Relaxed structures from a DFT study of the aqueous equilibrium [CoF3(H2O)3] ⇌ [CoF3(OH)(H2O)2]⁻ + H⁺

They can include metastable forms and fragments. Learned potentials proposed many of the starting structures.

A dissolved species with 12 outer waters (1 Co, 3 F, 30 H and 15 O atoms, quintet), relaxed in B3LYP-D4 in a continuum of water:
49
pbc="F F F"
Co 1.209 -0.898 -0.01
F 1.424 -0.237 -1.737
F 2.783 -2.065 -0.219
F 0.919 -1.478 1.716
O -0.447 0.372 0.224
O -0.027 -2.386 -0.731
O 2.415 0.667 0.682
H -0.725 -2.099 -1.393
H -0.479 1.12 -0.433
H 2.183 1.538 0.24
H -0.503 0.807 1.12
H 3.369 0.471 0.483
H 0.508 -3.101 -1.158
O -0.437 0.495 -3.484
H 0.351 0.2 -2.97
H -0.141 0.598 -4.4
O -3.098 -0.265 -0.278
H -3.46 -0.808 0.464
H -2.159 -0.114 -0.025
O -3.442 2.4 -0.872
H -3.668 2.909 -0.078
H -3.459 1.454 -0.586
O 4.822 -0.412 0.136
H 5.232 -0.154 -0.704
H 4.225 -1.165 -0.086
O -0.766 2.404 -1.519
H -0.732 1.879 -2.35
H -1.726 2.523 -1.311
O -3.788 -1.739 1.937
H -3.837 -2.692 1.764
H -2.916 -1.603 2.391
O -1.941 -1.603 -2.411
H -1.52 -0.865 -2.906
H -2.507 -1.162 -1.736
O 1.875 -4.141 -1.593
H 2.102 -4.077 -2.533
H 2.419 -3.45 -1.147
O 1.733 2.969 -0.464
H 0.817 2.884 -0.815
H 1.697 3.698 0.173
O -0.678 1.466 2.661
H -1.075 2.348 2.721
H 0.251 1.548 3
O 1.933 1.35 3.338
H 2.211 1.102 2.426
H 2.407 2.172 3.533
O -1.401 -1.189 3.16
H -0.617 -1.462 2.64
H -1.332 -0.211 3.135

A dissolved species with 12 outer waters (1 Co, 3 F, 30 H and 15 O atoms, singlet), relaxed in B3LYP-D4 in a continuum of water:
49
pbc="F F F"
Co -1.104 0.363 0.113
F -1.309 -1.402 -0.47
F -0.703 0.946 -1.615
F -0.9 2.094 0.726
O 0.756 0.006 0.463
O -2.982 0.647 -0.208
O -1.542 -0.161 1.913
H 1.282 0.84 0.606
H -3.158 1.618 -0.321
H -1.441 -1.147 2.011
H 1.209 -0.439 -0.326
H -3.304 0.19 -1.045
H -0.899 0.247 2.572
O -1.101 -2.833 1.82
H -1.157 -2.617 0.866
H -0.143 -2.756 2.023
O 1.272 3.15 2.832
H 1.674 2.905 1.969
H 2.011 3.456 3.378
O 1.844 1.649 -2.139
H 0.881 1.513 -1.986
H 2.185 0.734 -2.088
O -1.549 -0.331 -3.802
H -1.214 0.217 -3.054
H -1.089 -1.183 -3.654
O -3.021 3.348 -0.196
H -2.126 3.122 0.152
H -2.863 3.771 -1.054
O 0.099 0.85 3.719
H 0.813 0.21 3.862
H 0.552 1.679 3.418
O -0.102 -2.421 -2.589
H -0.184 -3.386 -2.612
H -0.598 -2.124 -1.786
O 1.587 -2.06 2.149
H 1.879 -1.791 3.034
H 1.298 -1.233 1.702
O 2.083 -1.139 -1.497
H 1.423 -1.69 -1.978
H 2.637 -1.77 -0.975
O 3.411 -2.835 0.21
H 4.31 -2.559 0.444
H 2.858 -2.603 0.993
O -3.859 -0.591 -2.379
H -3.092 -0.533 -3.007
H -4.584 -0.117 -2.813
O 2.386 2.159 0.48
H 3.297 1.871 0.645
H 2.276 2.137 -0.507

A dissolved species (1 Co, 3 F, 5 H and 3 O atoms, charge -1, singlet), relaxed in B3LYP-D4 in a continuum of water:
12
pbc="F F F"
Co 0.07 0.097 0.433
F -0.886 1.685 0.829
F -0.409 -0.659 2.049
F 1.648 0.766 1.112
O -1.612 -0.58 -0.338
O 0.928 -1.467 -0.138
O 0.509 0.88 -1.323
H -1.948 -1.279 0.251
H 1.073 0.21 -1.752
H 1.788 -1.464 0.309
H 1.084 1.655 -1.194
H -2.245 0.156 -0.24

A dissolved species (1 Co, 3 F, 5 H and 3 O atoms, charge -1, singlet), relaxed in B3LYP-D4 in a continuum of water:
12
pbc="F F F"
Co -0.333 0.159 -0.401
F -0.498 -1.36 -1.519
F -2.167 0.319 -0.273
F -0.265 1.342 -1.814
O 1.634 -0.037 -0.52
O -0.037 1.546 0.819
O -0.359 -1.122 1.098
H -0.579 -1.981 0.692
H 1.94 -0.91 -0.22
H 1.983 0.601 0.129
H -0.212 2.36 0.324
H -1.107 -0.916 1.685

A dissolved species (1 Co, 3 F, 5 H and 3 O atoms, charge -1, singlet), relaxed in B3LYP-D4 in a continuum of water:
12
pbc="F F F"
Co -0.512 -0.114 -0.129
F -1.779 -0.501 -1.414
F 0.708 -1.292 -0.901
F -1.614 1.153 0.673
O -1.134 -1.426 1.024
O 0.213 1.328 -1.348
O 0.903 0.339 1.178
H 0.915 0.93 -1.892
H 1.696 -0.155 0.904
H -0.68 -2.233 0.737
H 0.65 2.042 -0.853
H 0.635 -0.07 2.02

A dissolved species (1 Co, 3 F, 5 H and 3 O atoms, charge -1, singlet), relaxed in B3LYP-D4 in a continuum of water:
12
pbc="F F F"
Co -0.266 -0.08 0.462
F -2.002 0.555 0.257
F -0.346 0.09 2.298
F 1.51 -0.644 0.539
O 0.413 1.825 0.369
O -0.111 -0.182 -1.508
O -0.881 -1.83 0.494
H -0.082 -2.362 0.63
H 0.24 2.23 -0.497
H -0.661 -0.933 -1.794
H 0.804 -0.459 -1.696
H 1.382 1.79 0.445

A dissolved species (1 Co, 3 F, 5 H and 3 O atoms, charge -1, singlet), relaxed in B3LYP-D4 in a continuum of water:
12
pbc="F F F"
Co -0.512 -0.35 -0.157
F -1.961 -0.619 -1.267
F 0.568 -1.52 -1.128
F -1.403 0.988 0.792
O -1.122 -1.699 0.966
O 0.096 1.138 -1.387
O 1.039 -0.049 1.024
H 1.063 1.226 -1.423
H 1.081 0.876 1.323
H -0.491 -1.739 1.7
H -0.225 1.965 -0.987
H 1.868 -0.218 0.543

A dissolved species (1 Co, 3 F, 5 H and 3 O atoms, charge -1, singlet), relaxed in B3LYP-D4 in a continuum of water:
12
pbc="F F F"
Co -0.251 0.017 0.596
F -0.57 0.938 2.164
F -1.821 0.646 -0.189
F 1.44 -0.531 1.163
O 0.663 1.661 -0.15
O -1.087 -1.479 1.315
O 0.095 -0.968 -1.077
H 0.261 1.939 -0.99
H 1.592 1.46 -0.355
H -1.056 -2.159 0.626
H 1.049 -1.002 -1.264
H -0.316 -0.523 -1.839

A dissolved species (1 Co, 3 F, 3 H and 2 O atoms, charge -1, quintet), relaxed in B3LYP-D4 in a continuum of water:
9
pbc="F F F"
Co 0.201 -0.197 0.632
F 1.436 -1.467 0.141
F 0.354 1.522 1.279
F -0.158 -0.981 2.332
O -1.486 -0.489 -0.117
O 0.803 0.766 -1.292
H -2.06 -0.914 0.541
H 0.283 1.568 -1.461
H 0.627 0.191 -2.054

A dissolved species (1 Co, 3 F, 5 H and 3 O atoms, charge -1, quintet), relaxed in B3LYP-D4 in a continuum of water:
12
pbc="F F F"
Co 0.437 -0.393 0.345
F -1.187 -0.758 1.204
F 1.61 0.556 -0.765
F 1.51 -0.29 1.933
O 0.96 -2.167 -0.08
O -0.852 -0.403 -1.488
O -0.299 1.76 0.751
H 1.561 -2.484 0.612
H -1.268 1.749 0.808
H -0.601 0.337 -2.066
H -1.772 -0.223 -1.235
H -0.098 2.316 -0.019

A dissolved species (1 Co, 3 F, 3 H and 2 O atoms, charge -1, quintet), relaxed in B3LYP-D4 in a continuum of water:
9
pbc="F F F"
Co -0.368 -0.585 0.034
F -1.803 -1.623 0.739
F -0.976 -0.658 -1.696
F 0.957 -1.517 0.921
O -0.762 1.003 0.934
O 1.369 0.471 -0.893
H -1.514 0.86 1.531
H 1.097 1.283 -1.351
H 2.001 0.766 -0.218

A dissolved species (1 Co, 3 F, 5 H and 3 O atoms, charge -1, quintet), relaxed in B3LYP-D4 in a continuum of water:
12
pbc="F F F"
Co -0.586 -0.361 -0.247
F -1.964 -0.747 -1.523
F 0.784 -1.29 -1.124
F -1.422 1.122 0.534
O -1.171 -1.721 0.946
O 0.159 1.298 -1.671
O 1.087 0.22 1.131
H 1.089 1.126 -1.89
H 1.702 -0.515 1.288
H -0.603 -1.741 1.733
H 0.165 2.141 -1.189
H 0.759 0.468 2.011

A dissolved species with 12 outer waters (1 Co, 3 F, 29 H and 15 O atoms, charge -1, quintet), relaxed in B3LYP-D4 in a continuum of water:
48
pbc="F F F"
Co -0.027 0.13 0.635
F -1.493 -0.577 1.571
F 1.223 1.27 -0.28
F 0.916 0.522 2.324
O 0.877 -1.526 0.346
O -0.943 -0.217 -1.224
O -1.178 1.995 0.843
H 1.608 -1.731 0.971
H -2.111 1.877 0.541
H -0.33 -0.696 -1.823
H -1.295 0.564 -1.722
H -0.812 2.677 0.239
O 1.183 -1.714 -2.269
H 1.076 -2.613 -2.613
H 1.17 -1.797 -1.274
O 3.112 -2.212 1.917
H 3.724 -1.589 1.445
H 3.406 -3.098 1.659
O 4.603 -0.302 0.656
H 4.174 -0.187 -0.223
H 4.221 0.421 1.21
O 3.358 1.544 2.299
H 3.302 2.431 1.914
H 2.431 1.198 2.283
O -3.702 1.636 -0.237
H -3.89 0.675 -0.05
H -4.48 2.133 0.057
O 3.217 0.205 -1.723
H 2.509 0.667 -1.219
H 2.742 -0.565 -2.093
O -0.004 3.461 -1.278
H -0.706 3.047 -1.824
H 0.608 2.72 -1.082
O -0.864 -3.563 0.06
H -0.206 -2.823 0.18
H -0.353 -4.293 -0.32
O -3.884 -0.961 0.433
H -3.675 -1.603 -0.286
H -3.03 -0.875 0.916
O -3.032 -2.836 -1.444
H -2.706 -2.349 -2.216
H -2.213 -3.101 -0.951
O -2.088 1.952 -2.386
H -2.5 1.865 -3.259
H -2.824 1.929 -1.725
O -0.299 2.14 4.067
H 0.135 1.542 3.414
H -0.951 2.627 3.542

A dissolved species with 12 outer waters (1 Co, 3 F, 29 H and 15 O atoms, charge -1, quintet), relaxed in B3LYP-D4 in a continuum of water:
48
pbc="F F F"
Co -0.199 -0.415 0.828
F -1.677 -0.577 2.07
F 1.358 0.048 -0.248
F 1.035 -1.107 2.194
O -0.428 -2.074 -0.054
O -1.531 0.467 -0.515
O 0.035 1.546 1.624
H -0.116 -2.81 0.511
H -0.803 1.974 1.942
H -1.14 1.02 -1.242
H -2.121 -0.209 -0.925
H 0.392 2.173 0.939
O 1.491 0.028 -2.856
H 1.48 0.034 -1.866
H 1.101 -0.854 -3.052
O 0.424 -3.724 2.226
H 0.77 -2.81 2.335
H -0.511 -3.642 2.519
O -2.896 -1.822 -1.147
H -2.044 -2.136 -0.755
H -2.878 -2.132 -2.065
O 3.359 1.756 -0.171
H 3.759 1.608 -1.056
H 2.624 1.098 -0.15
O -2.231 2.815 2.457
H -2.371 3.593 1.896
H -2.953 2.186 2.211
O 0.983 3.286 -0.266
H 0.546 2.934 -1.071
H 1.9 2.937 -0.31
O -2.225 -3.058 2.927
H -2.873 -3.435 2.313
H -2.072 -2.14 2.6
O 0.214 -2.438 -2.707
H 0.015 -2.333 -1.742
H 0.799 -3.209 -2.758
O 3.437 0.133 2.423
H 3.582 0.667 1.622
H 2.559 -0.291 2.289
O -0.333 1.989 -2.398
H -0.829 2.368 -3.139
H 0.294 1.326 -2.784
O 4.081 1.055 -2.824
H 3.197 0.65 -2.982
H 4.129 1.798 -3.444
O -3.954 0.76 1.839
H -3.15 0.187 1.854
H -4.228 0.779 0.909

A dissolved species with 12 outer waters (1 Co, 3 F, 27 H and 14 O atoms, charge -1, quintet), relaxed in B3LYP-D4 in a continuum of water:
45
pbc="F F F"
Co 1.47 0.289 0.146
F 1.959 -0.954 1.605
F 1.358 1.726 1.408
F 3.137 -0.034 -0.637
O -0.078 -0.573 -0.239
O 1.233 1.671 -1.367
H -0.396 -1.29 0.378
H 0.386 2.203 -1.377
H 1.325 1.257 -2.268
O 0.286 -1.59 3.511
H 0.686 -2.137 4.204
H 1.011 -1.382 2.867
O -2.773 -0.648 -3.322
H -2.736 -0.117 -2.49
H -2.817 0.007 -4.036
O -2.386 2.261 2.557
H -2.732 1.676 1.866
H -1.644 1.753 2.977
O -2.379 0.69 -0.946
H -1.55 0.241 -0.637
H -3.026 0.565 -0.235
O -1.041 3.089 -1.336
H -1.654 2.331 -1.202
H -0.896 3.45 -0.426
O -1.135 -2.485 1.35
H -0.74 -2.274 2.23
H -2.079 -2.285 1.441
O -0.177 -1.576 -2.844
H -0.111 -1.294 -1.903
H -1.087 -1.307 -3.105
O -0.437 3.796 1.243
H -1.186 3.36 1.711
H 0.281 3.128 1.295
O -0.141 1.165 3.629
H -0.077 0.191 3.736
H 0.464 1.359 2.88
O 2.176 -3.487 0.751
H 2.871 -3.915 1.273
H 2.12 -2.568 1.107
O 1.472 0.394 -3.72
H 0.857 -0.358 -3.505
H 1.058 0.858 -4.463
O 3.132 -2.558 -1.733
H 3.188 -1.623 -1.451
H 2.807 -3.007 -0.922

A dissolved species with 12 outer waters (1 Co, 3 F, 27 H and 14 O atoms, charge -1, quintet), relaxed in B3LYP-D4 in a continuum of water:
45
pbc="F F F"
Co 0.119 -1.157 1.668
F -0.55 -1.637 3.428
F 0.027 0.709 2.138
F 1.648 -2.137 1.945
O -1.377 -1.695 0.757
O 1.043 -0.545 -0.118
H -2.192 -1.838 1.308
H 0.588 0.209 -0.578
H 1.087 -1.265 -0.814
O 0.793 2.811 0.618
H 0.514 2.461 -0.254
H 0.567 2.074 1.229
O -0.174 1.395 -1.588
H 0.114 0.987 -2.437
H -1.091 1.074 -1.401
O -2.811 -0.716 4.347
H -3.017 -1.178 5.173
H -1.911 -1.041 4.08
O -2.546 0.404 -0.667
H -2.632 0.99 0.12
H -2.129 -0.399 -0.28
O 3.686 0.378 -0.413
H 3.691 1.282 -0.016
H 2.787 0.033 -0.221
O -1.422 -3.235 -1.471
H -1.443 -2.679 -0.65
H -2.143 -2.895 -2.023
O 3.506 2.915 0.686
H 3.8 3.615 0.083
H 2.513 2.942 0.648
O 3.554 0.745 -3.109
H 3.728 1.685 -3.27
H 3.627 0.635 -2.122
O 1.073 -2.283 -2.142
H 0.168 -2.662 -2.034
H 0.986 -1.573 -2.817
O 1.007 0.036 -3.693
H 0.837 0.115 -4.643
H 1.949 0.326 -3.557
O -3.749 -1.96 2.1
H -4.366 -1.384 1.623
H -3.552 -1.483 2.944
O -2.445 1.783 1.762
H -2.306 2.739 1.69
H -1.556 1.416 1.968

A dissolved species with 12 outer waters (1 Co, 3 F, 29 H and 15 O atoms, charge -1, singlet), relaxed in B3LYP-D4 in a continuum of water:
48
pbc="F F F"
Co -0.736 -0.351 1.023
F -0.608 0.504 -0.64
F -0.884 -1.185 2.693
F 1.128 -0.296 1.213
O -0.909 1.32 1.848
O -2.655 -0.473 0.729
O -0.599 -2.134 0.174
H -0.545 -2.03 -0.815
H -3.059 0.436 0.794
H -0.873 1.147 2.802
H -3.085 -1.022 1.438
H 0.265 -2.551 0.433
O -3.284 2.149 0.978
H -2.39 2.017 1.4
H -3.063 2.413 0.061
O 1.909 3.109 -1.245
H 1.46 3.221 -0.372
H 1.206 3.269 -1.915
O 2.367 -1.382 -2.688
H 2.774 -1.117 -3.526
H 2.506 -0.617 -2.057
O 2.681 0.507 -0.833
H 2.075 0.24 -0.104
H 2.409 1.431 -1.059
O -2.161 2.365 -1.649
H -1.607 1.634 -1.272
H -2.774 1.926 -2.258
O -3.388 -2.037 2.8
H -3.92 -1.595 3.479
H -2.453 -1.819 3.019
O -0.395 -1.461 -2.439
H 0.57 -1.497 -2.633
H -0.507 -0.588 -2.003
O -0.134 3.552 -3.098
H -0.916 3.189 -2.616
H -0.316 4.499 -3.194
O 3.382 -3.459 -1.233
H 4.334 -3.321 -1.111
H 3.091 -2.727 -1.832
O 0.755 3.302 1.242
H 0.139 2.543 1.461
H 0.229 4.103 1.382
O 1.878 -2.872 0.982
H 1.905 -1.898 1.101
H 2.469 -3.08 0.217
O 0.562 -3.363 3.439
H 0.013 -2.579 3.223
H 1.152 -3.422 2.663

A dissolved species with 12 outer waters (1 Co, 3 F, 29 H and 15 O atoms, charge -1, singlet), relaxed in B3LYP-D4 in a continuum of water:
48
pbc="F F F"
Co 0.528 -0.23 -0.633
F 0.211 1.279 -1.706
F 0.877 -1.77 0.389
F 2.351 -0.029 -0.889
O 0.625 0.821 0.912
O -1.394 -0.477 -0.454
O 0.338 -1.352 -2.244
H 1.126 -1.446 -2.837
H -1.909 0.274 -0.056
H 1.425 0.524 1.376
H -1.585 -1.275 0.11
H -0.011 -2.256 -2.031
O -1.263 0.882 2.763
H -0.534 0.789 2.076
H -1.068 1.734 3.217
O -1.492 -2.695 1.065
H -0.526 -2.508 1.038
H -1.793 -2.377 1.953
O 0.459 3.501 1.036
H -0.248 3.646 0.37
H 0.606 2.517 0.964
O 2.361 -1.271 -4.069
H 2.086 -1.601 -4.938
H 2.231 -0.287 -4.099
O 2.618 -1.104 2.304
H 1.99 -1.443 1.624
H 2.166 -1.247 3.148
O -2.251 -1.555 3.447
H -1.783 -1.91 4.217
H -1.871 -0.651 3.307
O -0.842 -3.716 -1.586
H -1.564 -3.919 -2.201
H -1.283 -3.523 -0.736
O -1.513 3.217 -0.988
H -0.897 2.522 -1.316
H -2.121 2.714 -0.406
O -0.548 3.453 3.575
H -1.308 4.049 3.644
H -0.207 3.574 2.649
O -2.877 1.458 0.712
H -3.806 1.209 0.829
H -2.427 1.304 1.587
O 1.859 1.392 -3.8
H 1.24 1.37 -3.028
H 1.353 1.798 -4.519
O 3.838 -2.053 -1.763
H 3.309 -1.344 -1.326
H 3.522 -1.988 -2.684
